Relaxed structures from a DFT study of interstitial Cu at the intrinsic stacking fault on (111) in ZnTe (F-43m)

They can include metastable forms and reference structures, such as a clean host or a free molecule. Learned potentials proposed many of the starting structures, and made any amorphous part.

A guest at one site (CuTe96Zn96, charge +1), relaxed in r2SCAN:
193
Lattice="12.9704 -7.4884 0 0 14.9769 0 0 0 28.2747" pbc="T T T"
Cu 2.161 1.248 1.719
Te 10.804 -3.742 2.626
Te 4.349 -0.015 2.644
Te 8.658 0.007 2.623
Te 12.957 0.007 2.623
Te 6.489 3.747 2.626
Te 10.808 3.73 2.623
Te 2.161 3.774 2.644
Te 4.335 7.495 2.623
Te 8.634 7.496 2.623
Te 12.944 7.474 2.644
Te 2.161 11.228 2.626
Te 6.484 11.219 2.623
Zn 8.65 -4.992 3.531
Zn 12.943 -4.976 3.544
Zn 10.81 -1.252 3.531
Zn 4.35 2.512 3.544
Zn 8.642 2.497 3.531
Zn 6.483 6.237 3.531
Zn 0.002 9.988 3.531
Zn 4.32 9.988 3.531
Zn 2.161 13.698 3.544
Zn 6.593 -1.311 3.566
Zn 10.699 6.178 3.566
Zn 2.161 6.366 3.566
Te 8.643 -4.99 6.167
Te 2.161 -1.245 6.172
Te 6.481 -1.246 6.182
Te 10.805 -1.247 6.167
Te 0.001 2.495 6.172
Te 4.32 2.495 6.172
Te 8.649 2.498 6.167
Te 2.161 6.237 6.182
Te 6.488 6.242 6.167
Te 10.811 6.242 6.182
Te 0 9.981 6.167
Te 4.322 9.981 6.167
Zn 10.802 -6.231 7.059
Zn 8.65 -2.498 7.064
Zn 12.959 -2.495 7.059
Zn 2.161 1.248 7.065
Zn 10.808 1.248 7.059
Zn 6.49 1.257 7.059
Zn 4.334 4.993 7.059
Zn 8.643 4.991 7.064
Zn 2.161 8.741 7.064
Zn 6.484 8.737 7.059
Zn 0.004 12.471 7.059
Zn 4.318 12.471 7.059
Te 10.808 -6.24 9.696
Te 4.322 -2.496 9.696
Te 8.646 -2.496 9.699
Te 12.969 -2.496 9.696
Te 2.161 1.248 9.699
Te 6.484 1.249 9.696
Te 10.808 1.248 9.696
Te 4.323 4.992 9.696
Te 8.646 4.993 9.699
Te 2.161 8.737 9.699
Te 6.484 8.737 9.696
Te 0 12.481 9.696
Zn 12.969 -7.489 10.587
Zn 6.484 -3.745 10.587
Zn 10.808 -3.744 10.589
Zn 4.324 0 10.587
Zn 8.647 0.001 10.587
Zn 12.969 0 10.587
Zn 2.161 3.746 10.587
Zn 6.485 3.744 10.589
Zn 10.808 3.743 10.587
Zn 4.324 7.489 10.587
Zn 8.646 7.49 10.587
Zn 2.161 11.233 10.589
Te 6.484 -3.744 13.237
Te 10.808 -3.744 13.238
Te -0.001 0 13.237
Te 4.323 0 13.237
Te 8.646 0 13.237
Te 2.161 3.745 13.237
Te 6.484 3.744 13.238
Te 10.808 3.744 13.237
Te -0.001 7.488 13.237
Te 4.323 7.488 13.237
Te 8.646 7.489 13.237
Te 2.161 11.233 13.238
Zn 10.808 -6.241 14.128
Zn 4.323 -2.496 14.128
Zn 8.645 -2.496 14.127
Zn 2.161 1.248 14.127
Zn 6.484 1.248 14.128
Zn 10.808 1.248 14.128
Zn -0.001 4.992 14.128
Zn 4.322 4.992 14.128
Zn 8.647 4.993 14.127
Zn 2.161 8.736 14.127
Zn 6.484 8.737 14.128
Zn -0.001 12.481 14.128
Te 10.808 -6.24 16.781
Te 4.323 -2.496 16.781
Te 8.646 -2.496 16.78
Te 2.161 1.248 16.78
Te 6.485 1.248 16.781
Te 10.808 1.248 16.781
Te -0.001 4.993 16.781
Te 4.323 4.993 16.781
Te 8.647 4.993 16.78
Te 2.161 8.736 16.78
Te 6.485 8.737 16.781
Te -0.001 12.481 16.781
Zn 6.485 -3.744 17.662
Zn 10.807 -3.744 17.66
Zn 0 0 17.661
Zn 4.323 0 17.661
Zn 8.647 0 17.662
Zn 2.161 3.744 17.661
Zn 6.485 3.745 17.66
Zn 10.808 3.744 17.662
Zn -0.001 7.489 17.662
Zn 4.323 7.489 17.662
Zn 8.646 7.489 17.662
Zn 2.161 11.232 17.66
Te 6.485 -3.745 20.311
Te 10.805 -3.742 20.308
Te -0.001 0 20.311
Te 4.324 0 20.311
Te 8.647 0 20.311
Te 2.161 3.745 20.311
Te 6.488 3.746 20.308
Te 10.808 3.744 20.311
Te -0.001 7.489 20.311
Te 4.323 7.489 20.311
Te 8.646 7.488 20.311
Te 2.161 11.229 20.308
Zn 12.966 -4.99 21.174
Zn 6.486 -1.249 21.183
Zn 10.809 -1.247 21.186
Zn 4.327 2.499 21.174
Zn 8.647 2.495 21.186
Zn 12.969 2.497 21.186
Zn 2.161 6.242 21.183
Zn 6.484 6.241 21.186
Zn 10.807 6.24 21.183
Zn 4.324 9.985 21.186
Zn 8.646 9.983 21.186
Zn 2.161 13.724 21.174
Te 8.646 -4.993 23.839
Te 12.952 -4.982 23.834
Te 6.489 -1.25 23.838
Te 10.809 -1.247 23.839
Te 4.34 2.506 23.834
Te 8.647 2.495 23.839
Te 12.969 2.497 23.839
Te 2.161 6.245 23.838
Te 6.484 6.241 23.839
Te 10.804 6.238 23.838
Te 4.324 9.985 23.839
Te 2.161 13.709 23.834
Zn 2.161 1.248 24.564
Zn 4.335 -2.499 24.717
Zn 8.65 -2.498 24.714
Zn 6.494 1.239 24.717
Zn 10.808 1.248 24.715
Zn 0.003 5.005 24.717
Zn 4.319 5.005 24.717
Zn 8.642 4.99 24.714
Zn 12.957 4.989 24.717
Zn 2.161 8.741 24.714
Zn 6.485 8.737 24.715
Zn 10.799 8.727 24.717
Te 2.161 1.248 27.327
Te 10.805 -6.235 27.371
Te 8.646 -2.496 27.367
Te 12.964 -2.496 27.371
Te 10.808 1.248 27.369
Te 6.488 1.253 27.371
Te 4.329 4.993 27.371
Te 8.646 4.992 27.367
Te 2.161 8.737 27.367
Te 6.485 8.737 27.369
Te 0.002 12.475 27.371
Te 4.32 12.475 27.371
Zn 6.489 -3.744 28.245
Zn 4.348 -0.014 28.235
Zn 8.649 -0.004 28.245
Zn 10.803 3.744 28.245
Zn 2.161 3.773 28.235
Zn 0.002 7.493 28.245
Zn 4.321 7.493 28.245
Zn 8.644 7.484 28.245
Zn 12.945 7.474 28.235
Zn 10.802 -3.741 28.253
Zn 6.49 3.748 28.253
Zn 2.161 11.226 28.253

A guest at one site (CuTe96Zn96, charge +1), relaxed in r2SCAN:
193
Lattice="12.9704 -7.4884 0 0 14.9769 0 0 0 28.2747" pbc="T T T"
Cu 3.17 1.83 1.337
Te 6.491 -3.74 2.623
Te 10.799 -3.742 2.63
Te 8.692 0.024 2.614
Te 6.495 3.75 2.63
Te 10.814 3.75 2.627
Te 0.006 7.491 2.623
Te 4.367 7.516 2.614
Te 8.654 7.49 2.627
Te 12.969 7.487 2.632
Te 2.158 11.223 2.63
Te 4.342 -0.057 2.67
Te 2.122 3.788 2.67
Zn 12.924 -5.01 3.544
Zn 10.829 -1.254 3.531
Zn 8.661 2.511 3.532
Zn 12.965 2.497 3.527
Zn 6.505 6.245 3.532
Zn 10.801 6.236 3.529
Zn 4.328 10.005 3.531
Zn 8.645 9.979 3.527
Zn 2.123 13.698 3.544
Zn 6.635 -1.283 3.551
Zn 4.365 2.52 3.578
Zn 2.206 6.388 3.551
Te 8.646 -4.991 6.165
Te 12.964 -4.993 6.174
Te 6.486 -1.244 6.171
Te 10.808 -1.245 6.166
Te 4.318 2.493 6.184
Te 8.652 2.5 6.167
Te 2.165 6.239 6.171
Te 6.491 6.242 6.167
Te 10.81 6.241 6.167
Te 0 9.983 6.165
Te 4.326 9.983 6.166
Te 2.158 13.724 6.174
Zn 8.652 -2.499 7.058
Zn 12.963 -2.494 7.055
Zn 2.147 1.24 7.061
Zn 6.498 1.254 7.057
Zn 10.812 1.25 7.057
Zn 4.335 5.001 7.057
Zn 8.652 4.995 7.059
Zn 12.964 4.987 7.06
Zn 2.161 8.743 7.058
Zn 6.488 8.738 7.057
Zn 10.801 8.734 7.06
Zn 4.321 12.473 7.054
Te 10.81 -6.239 9.696
Te 4.328 -2.494 9.692
Te 8.65 -2.494 9.694
Te 2.163 1.249 9.696
Te 6.488 1.251 9.693
Te 10.812 1.25 9.694
Te 0.004 4.996 9.692
Te 4.327 4.994 9.693
Te 8.651 4.995 9.696
Te 2.165 8.739 9.694
Te 6.488 8.738 9.694
Te 0.002 12.481 9.696
Zn 6.489 -3.743 10.584
Zn 10.813 -3.742 10.583
Zn 0.001 0.001 10.585
Zn 4.327 0.002 10.583
Zn 8.651 0.002 10.584
Zn 2.165 3.747 10.583
Zn 6.49 3.747 10.584
Zn 10.812 3.745 10.586
Zn 0.003 7.492 10.584
Zn 4.328 7.491 10.584
Zn 8.649 7.491 10.586
Zn 2.166 11.235 10.583
Te 6.49 -3.741 13.234
Te 10.814 -3.741 13.233
Te 0.005 0.003 13.235
Te 4.328 0.003 13.233
Te 8.652 0.003 13.234
Te 2.167 3.747 13.233
Te 6.49 3.747 13.234
Te 10.814 3.747 13.235
Te 0.005 7.491 13.234
Te 4.328 7.491 13.234
Te 8.651 7.492 13.235
Te 2.167 11.236 13.233
Zn 10.813 -6.237 14.124
Zn 4.329 -2.493 14.123
Zn 8.652 -2.493 14.123
Zn 2.166 1.251 14.123
Zn 6.49 1.251 14.124
Zn 10.813 1.251 14.124
Zn 0.005 4.996 14.123
Zn 4.328 4.995 14.124
Zn 8.652 4.995 14.123
Zn 2.167 8.74 14.123
Zn 6.49 8.74 14.124
Zn 0.005 12.483 14.124
Te 10.815 -6.236 16.778
Te 4.331 -2.492 16.777
Te 8.654 -2.492 16.777
Te 2.168 1.252 16.778
Te 6.492 1.252 16.777
Te 10.815 1.252 16.778
Te 0.007 4.997 16.777
Te 4.33 4.996 16.777
Te 8.655 4.997 16.776
Te 2.168 8.741 16.777
Te 6.491 8.741 16.778
Te 0.007 12.485 16.778
Zn 6.492 -3.74 17.658
Zn 10.816 -3.74 17.657
Zn 0.007 0.004 17.658
Zn 4.33 0.004 17.657
Zn 8.654 0.004 17.658
Zn 2.168 3.748 17.657
Zn 6.494 3.749 17.653
Zn 10.816 3.748 17.658
Zn 0.007 7.493 17.658
Zn 4.33 7.493 17.658
Zn 8.654 7.493 17.658
Zn 2.169 11.237 17.657
Te 6.494 -3.74 20.307
Te 10.816 -3.738 20.306
Te 0.006 0.004 20.308
Te 4.332 0.004 20.307
Te 8.655 0.004 20.307
Te 2.169 3.749 20.307
Te 10.817 3.748 20.306
Te 6.5 3.753 20.301
Te 0.008 7.494 20.307
Te 4.331 7.494 20.307
Te 8.655 7.494 20.306
Te 2.17 11.236 20.306
Zn 8.656 -4.988 21.18
Zn 2.169 -1.245 21.175
Zn 6.495 -1.244 21.178
Zn 10.818 -1.243 21.181
Zn 0.006 2.501 21.175
Zn 4.339 2.505 21.16
Zn 8.657 2.5 21.181
Zn 2.17 6.247 21.178
Zn 6.493 6.247 21.181
Zn 10.814 6.244 21.18
Zn 0.008 9.99 21.18
Zn 4.333 9.99 21.181
Te 8.659 -4.987 23.833
Te 2.169 -1.252 23.836
Te 6.497 -1.247 23.834
Te 10.818 -1.242 23.835
Te 0.001 2.504 23.836
Te 4.367 2.522 23.82
Te 8.661 2.501 23.835
Te 10.811 6.242 23.835
Te 2.168 6.25 23.834
Te 6.496 6.25 23.835
Te 0.011 9.993 23.833
Te 4.333 9.99 23.835
Zn 2.202 1.272 24.567
Zn 4.339 -2.493 24.706
Zn 8.66 -2.494 24.711
Zn 6.511 1.243 24.707
Zn 10.823 1.254 24.711
Zn 0.011 5.004 24.706
Zn 4.331 5.017 24.707
Zn 8.65 4.994 24.716
Zn 12.966 4.996 24.714
Zn 2.17 8.747 24.711
Zn 6.497 8.746 24.711
Zn 10.81 8.731 24.714
Te 2.124 1.226 27.319
Te 8.651 -2.496 27.364
Te 12.952 -2.491 27.365
Te 6.497 1.25 27.365
Te 10.816 1.25 27.363
Te 4.331 5.002 27.365
Te 8.645 4.991 27.369
Te 12.964 4.984 27.367
Te 2.164 8.74 27.364
Te 6.491 8.742 27.363
Te 10.799 8.735 27.367
Te 4.319 12.462 27.365
Zn 6.497 -3.743 28.249
Zn 4.368 -0.047 28.213
Zn 8.664 -0.005 28.239
Zn 2.143 3.806 28.213
Zn 0.007 7.498 28.249
Zn 4.327 7.506 28.239
Zn 10.798 -3.754 28.26
Zn 6.49 3.747 28.254
Zn 10.802 3.741 28.256
Zn 8.64 7.485 28.256
Zn 12.924 7.462 28.266
Zn 2.148 11.228 28.26

A guest at one site (CuTe96Zn96, charge +1), relaxed in r2SCAN:
193
Lattice="12.9704 -7.4884 0 0 14.9769 0 0 0 28.2747" pbc="T T T"
Te 6.494 -3.74 2.626
Te 10.813 -3.736 2.621
Te 0.008 0.005 2.623
Te 4.333 0.004 2.622
Te 8.656 0.005 2.626
Te 10.819 3.749 2.624
Te 2.17 3.751 2.623
Te 6.503 3.755 2.616
Te 0.008 7.494 2.626
Te 4.332 7.495 2.626
Te 8.656 7.495 2.624
Te 2.171 11.232 2.621
Zn 8.655 -4.988 3.501
Zn 2.17 -1.25 3.483
Zn 6.495 -1.244 3.497
Zn 10.818 -1.242 3.503
Zn 0.002 2.504 3.483
Zn 4.343 2.507 3.471
Zn 8.658 2.5 3.499
Zn 2.17 6.247 3.497
Zn 6.494 6.248 3.499
Zn 10.815 6.244 3.495
Zn 0.008 9.99 3.501
Zn 4.333 9.99 3.503
Te 12.961 -4.979 6.143
Te 4.372 2.524 6.129
Te 10.811 6.242 6.149
Te 2.168 13.714 6.143
Te 8.656 -4.987 6.155
Te 6.496 -1.247 6.152
Te 10.818 -1.244 6.157
Te 8.661 2.501 6.153
Te 2.168 6.25 6.152
Te 6.496 6.25 6.153
Te 0.009 9.99 6.155
Te 4.332 9.991 6.157
Zn 2.196 1.268 6.815
Zn 4.341 -2.492 7.032
Zn 8.658 -2.494 7.032
Zn 6.511 1.241 7.025
Zn 10.82 1.252 7.034
Zn 0.012 5.006 7.032
Zn 4.331 5.019 7.025
Zn 8.651 4.995 7.033
Zn 12.962 4.995 7.032
Zn 2.169 8.745 7.032
Zn 6.494 8.744 7.034
Zn 10.806 8.728 7.032
Te 2.108 1.217 9.578
Te 8.644 -2.494 9.684
Te 12.961 -2.498 9.69
Te 10.808 1.245 9.685
Te 6.493 1.253 9.68
Te 4.332 4.996 9.68
Te 8.649 4.994 9.684
Te 12.962 4.981 9.685
Te 2.162 8.733 9.684
Te 6.482 8.738 9.685
Te 10.794 8.735 9.685
Te 4.317 12.474 9.69
Zn 4.353 -0.021 10.529
Zn 2.158 3.781 10.529
Zn 6.49 -3.746 10.575
Zn 10.796 -3.75 10.57
Zn 8.653 -0.003 10.578
Zn 6.493 3.749 10.569
Zn 10.8 3.736 10.578
Zn 0.001 7.494 10.575
Zn 4.323 7.496 10.578
Zn 8.635 7.486 10.578
Zn 12.925 7.463 10.575
Zn 2.15 11.224 10.57
Cu 2.89 1.669 11.958
Te 10.781 -3.758 13.226
Te 6.487 -3.737 13.231
Te 8.659 0.004 13.235
Te 10.811 3.744 13.234
Te 6.507 3.757 13.227
Te 0.007 7.487 13.231
Te 4.333 7.497 13.235
Te 8.648 7.491 13.234
Te 12.968 7.487 13.243
Te 2.136 11.216 13.226
Te 4.376 -0.005 13.274
Te 2.184 3.793 13.274
Zn 8.638 -2.483 14.147
Zn 12.873 -2.473 14.145
Zn 10.818 1.252 14.139
Zn 8.665 5.003 14.143
Zn 12.961 4.984 14.148
Zn 2.169 8.723 14.147
Zn 6.493 8.743 14.139
Zn 10.796 8.733 14.148
Zn 4.294 12.385 14.145
Zn 6.546 1.293 14.162
Zn 4.393 5.022 14.162
Zn 2.107 1.217 14.292
Te 10.814 -6.235 16.791
Te 4.331 -2.491 16.783
Te 8.656 -2.489 16.79
Te 6.505 1.26 16.8
Te 10.82 1.254 16.786
Te 0.008 4.996 16.783
Te 4.344 5.004 16.8
Te 8.658 4.999 16.788
Te 2.172 8.741 16.79
Te 6.495 8.744 16.786
Te 0.007 12.484 16.791
Te 2.171 1.253 16.866
Zn 6.498 -3.741 17.679
Zn 10.815 -3.74 17.684
Zn 4.362 -0.005 17.693
Zn 8.667 0.004 17.687
Zn 10.815 3.747 17.684
Zn 2.177 3.78 17.693
Zn 6.505 3.756 17.695
Zn 0.009 7.498 17.679
Zn 4.337 7.504 17.687
Zn 8.652 7.493 17.683
Zn 12.952 7.478 17.702
Zn 2.168 11.236 17.684
Te 6.493 -3.738 20.317
Te 10.817 -3.738 20.32
Te 0.005 0.003 20.333
Te 4.337 0.003 20.326
Te 8.659 0.006 20.323
Te 10.818 3.749 20.32
Te 2.17 3.755 20.326
Te 6.497 3.751 20.328
Te 0.009 7.493 20.317
Te 4.334 7.496 20.323
Te 8.655 7.494 20.32
Te 2.171 11.237 20.32
Zn 8.655 -4.987 21.203
Zn 2.172 -1.246 21.206
Zn 6.5 -1.245 21.208
Zn 10.82 -1.242 21.206
Zn 0.006 2.504 21.206
Zn 4.335 2.503 21.205
Zn 8.659 2.501 21.208
Zn 6.495 6.249 21.208
Zn 10.812 6.242 21.209
Zn 2.172 6.253 21.208
Zn 0.009 9.989 21.203
Zn 4.334 9.991 21.206
Te 8.656 -4.986 23.845
Te 2.172 -1.243 23.847
Te 6.495 -1.243 23.848
Te 10.819 -1.243 23.847
Te 0.009 2.503 23.847
Te 4.333 2.502 23.846
Te 8.657 2.501 23.849
Te 2.171 6.247 23.848
Te 6.495 6.247 23.849
Te 10.817 6.246 23.849
Te 0.01 9.989 23.845
Te 4.333 9.991 23.847
Zn 10.817 -6.234 24.726
Zn 4.334 -2.491 24.727
Zn 8.657 -2.491 24.727
Zn 2.171 1.254 24.726
Zn 6.495 1.253 24.726
Zn 10.819 1.253 24.728
Zn 0.009 4.999 24.727
Zn 4.333 4.998 24.726
Zn 8.656 4.998 24.727
Zn 2.171 8.743 24.727
Zn 6.495 8.743 24.728
Zn 0.009 12.485 24.726
Te 10.817 -6.234 27.372
Te 4.333 -2.491 27.373
Te 8.655 -2.49 27.373
Te 2.171 1.254 27.372
Te 6.495 1.253 27.372
Te 10.818 1.253 27.373
Te 0.009 4.998 27.373
Te 4.333 4.998 27.372
Te 8.659 4.999 27.372
Te 2.171 8.741 27.373
Te 6.494 8.742 27.373
Te 0.01 12.486 27.372
Zn 10.817 -3.738 28.246
Zn 0.009 0.005 28.246
Zn 4.333 0.005 28.246
Zn 8.657 0.005 28.25
Zn 10.819 3.749 28.249
Zn 2.171 3.75 28.246
Zn 6.497 3.751 28.242
Zn 4.333 7.494 28.25
Zn 8.656 7.495 28.249
Zn 2.171 11.237 28.246
Zn 6.494 -3.739 28.25
Zn 0.009 7.494 28.25

A guest at one site (CuTe96Zn96, charge +1), relaxed in r2SCAN:
193
Lattice="12.9704 -7.4884 0 0 14.9769 0 0 0 28.2747" pbc="T T T"
Te 6.486 -3.744 2.625
Te 10.808 -3.745 2.625
Te 4.323 -0.021 2.619
Te 8.65 -0.002 2.624
Te 10.808 3.743 2.625
Te 2.143 3.754 2.619
Te 6.503 3.755 2.619
Te 0 7.489 2.625
Te 4.323 7.493 2.623
Te 8.646 7.489 2.625
Te 12.966 7.486 2.623
Te 2.16 11.233 2.625
Zn 4.323 2.496 3.345
Zn 8.646 -4.992 3.501
Zn 12.961 -5.002 3.503
Zn 6.497 -1.251 3.503
Zn 10.812 -1.251 3.5
Zn 8.655 2.487 3.502
Zn 10.804 6.238 3.5
Zn 2.165 6.253 3.503
Zn 6.481 6.253 3.502
Zn 0 9.984 3.501
Zn 4.323 9.989 3.5
Zn 2.149 13.726 3.503
Te 4.323 2.496 6.108
Te 8.647 -4.992 6.155
Te 12.967 -4.987 6.158
Te 6.482 -1.254 6.158
Te 10.808 -1.248 6.153
Te 8.65 2.501 6.157
Te 2.155 6.24 6.158
Te 6.491 6.241 6.157
Te 10.808 6.24 6.153
Te 0 9.984 6.155
Te 4.323 9.984 6.153
Te 2.164 13.723 6.158
Zn 8.651 -2.497 7.031
Zn 12.964 -2.493 7.039
Zn 2.138 1.234 7.02
Zn 6.509 1.234 7.02
Zn 10.811 1.244 7.031
Zn 4.323 5.02 7.02
Zn 8.652 4.996 7.039
Zn 12.965 4.992 7.031
Zn 2.164 8.741 7.031
Zn 6.483 8.741 7.031
Zn 10.806 8.732 7.031
Zn 4.323 12.474 7.039
Cu 4.321 2.496 8.77
Te 10.796 -6.233 9.683
Te 8.646 -2.51 9.683
Te 12.965 -2.494 9.686
Te 2.137 1.234 9.704
Te 6.509 1.234 9.703
Te 10.82 1.255 9.683
Te 4.323 5.02 9.703
Te 8.652 4.995 9.686
Te 2.149 8.743 9.683
Te 6.497 8.743 9.683
Te 0 12.467 9.683
Te 4.323 12.475 9.686
Zn 6.483 -3.741 10.597
Zn 10.812 -3.744 10.597
Zn 8.753 -0.062 10.63
Zn 4.323 -0.033 10.61
Zn 10.805 3.744 10.597
Zn 2.133 3.76 10.61
Zn 6.513 3.761 10.61
Zn 12.862 7.426 10.631
Zn 0.001 7.485 10.597
Zn 8.645 7.485 10.597
Zn 4.323 7.612 10.63
Zn 2.163 11.235 10.597
Te 6.485 -3.744 13.242
Te 10.809 -3.745 13.242
Te 4.323 -0.001 13.245
Te 2.161 3.744 13.245
Te 6.485 3.744 13.245
Te 10.808 3.744 13.242
Te 0 7.488 13.242
Te 8.646 7.488 13.242
Te 2.161 11.233 13.242
Te -0.001 0 13.255
Te 8.647 0 13.255
Te 4.323 7.488 13.255
Zn 10.802 -6.237 14.145
Zn 8.647 -2.504 14.145
Zn 12.964 -2.493 14.144
Zn 2.166 1.251 14.143
Zn 6.48 1.251 14.143
Zn 10.814 1.251 14.145
Zn 4.323 4.986 14.143
Zn 8.652 4.995 14.144
Zn 2.155 8.74 14.145
Zn 6.491 8.74 14.145
Zn -0.001 12.473 14.145
Zn 4.323 12.474 14.144
Te 10.808 -6.24 16.789
Te 4.323 -2.496 16.788
Te 8.647 -2.497 16.789
Te 2.161 1.248 16.786
Te 6.485 1.248 16.787
Te 10.809 1.248 16.789
Te 0 4.992 16.788
Te 4.323 4.993 16.786
Te 8.647 4.992 16.788
Te 2.161 8.737 16.789
Te 6.485 8.737 16.789
Te 0 12.48 16.789
Zn 6.485 -3.744 17.679
Zn 10.809 -3.744 17.679
Zn 4.323 -0.001 17.677
Zn 8.648 -0.001 17.677
Zn 2.161 3.744 17.677
Zn 6.485 3.744 17.677
Zn 10.808 3.744 17.679
Zn 0 7.488 17.679
Zn 4.323 7.49 17.677
Zn 8.646 7.488 17.679
Zn 12.969 7.488 17.677
Zn 2.162 11.233 17.679
Te 6.485 -3.744 20.318
Te 10.808 -3.744 20.318
Te 0 0 20.316
Te 4.323 0 20.316
Te 8.646 0 20.317
Te 2.162 3.744 20.316
Te 6.485 3.744 20.316
Te 10.808 3.744 20.318
Te 0 7.488 20.318
Te 4.323 7.488 20.316
Te 8.647 7.488 20.318
Te 2.161 11.232 20.318
Zn 8.647 -4.992 21.198
Zn 2.162 -1.248 21.197
Zn 6.485 -1.248 21.198
Zn 10.808 -1.248 21.198
Zn 0 2.496 21.197
Zn 4.323 2.496 21.197
Zn 8.647 2.496 21.198
Zn 2.162 6.24 21.197
Zn 6.485 6.24 21.198
Zn 10.809 6.241 21.197
Zn 0 9.984 21.198
Zn 4.323 9.984 21.197
Te 8.646 -4.992 23.844
Te 2.161 -1.248 23.843
Te 6.485 -1.248 23.844
Te 10.807 -1.248 23.843
Te 0 2.496 23.843
Te 4.323 2.496 23.843
Te 8.647 2.496 23.843
Te 2.161 6.24 23.843
Te 6.485 6.24 23.843
Te 10.809 6.241 23.843
Te 0 9.984 23.844
Te 4.323 9.983 23.843
Zn 10.808 -6.24 24.721
Zn 4.323 -2.497 24.718
Zn 8.647 -2.497 24.721
Zn 2.161 1.248 24.719
Zn 6.485 1.248 24.719
Zn 10.809 1.248 24.721
Zn -0.001 4.993 24.718
Zn 4.323 4.992 24.719
Zn 8.648 4.993 24.718
Zn 2.161 8.736 24.721
Zn 6.485 8.737 24.721
Zn 0 12.48 24.721
Te 10.808 -6.241 27.371
Te 8.647 -2.497 27.371
Te 12.966 -2.494 27.368
Te 2.161 1.248 27.371
Te 6.485 1.248 27.371
Te 10.809 1.248 27.371
Te 4.323 4.993 27.371
Te 8.65 4.994 27.368
Te 2.161 8.737 27.371
Te 6.485 8.737 27.371
Te -0.001 12.48 27.371
Te 4.323 12.477 27.368
Zn 6.486 -3.744 28.246
Zn 10.808 -3.746 28.246
Zn 4.323 -0.005 28.233
Zn 8.648 -0.001 28.244
Zn 2.157 3.747 28.233
Zn 6.489 3.747 28.233
Zn 10.809 3.743 28.246
Zn 0 7.489 28.246
Zn 4.323 7.49 28.243
Zn 8.646 7.489 28.246
Zn 12.969 7.487 28.243
Zn 2.16 11.233 28.246
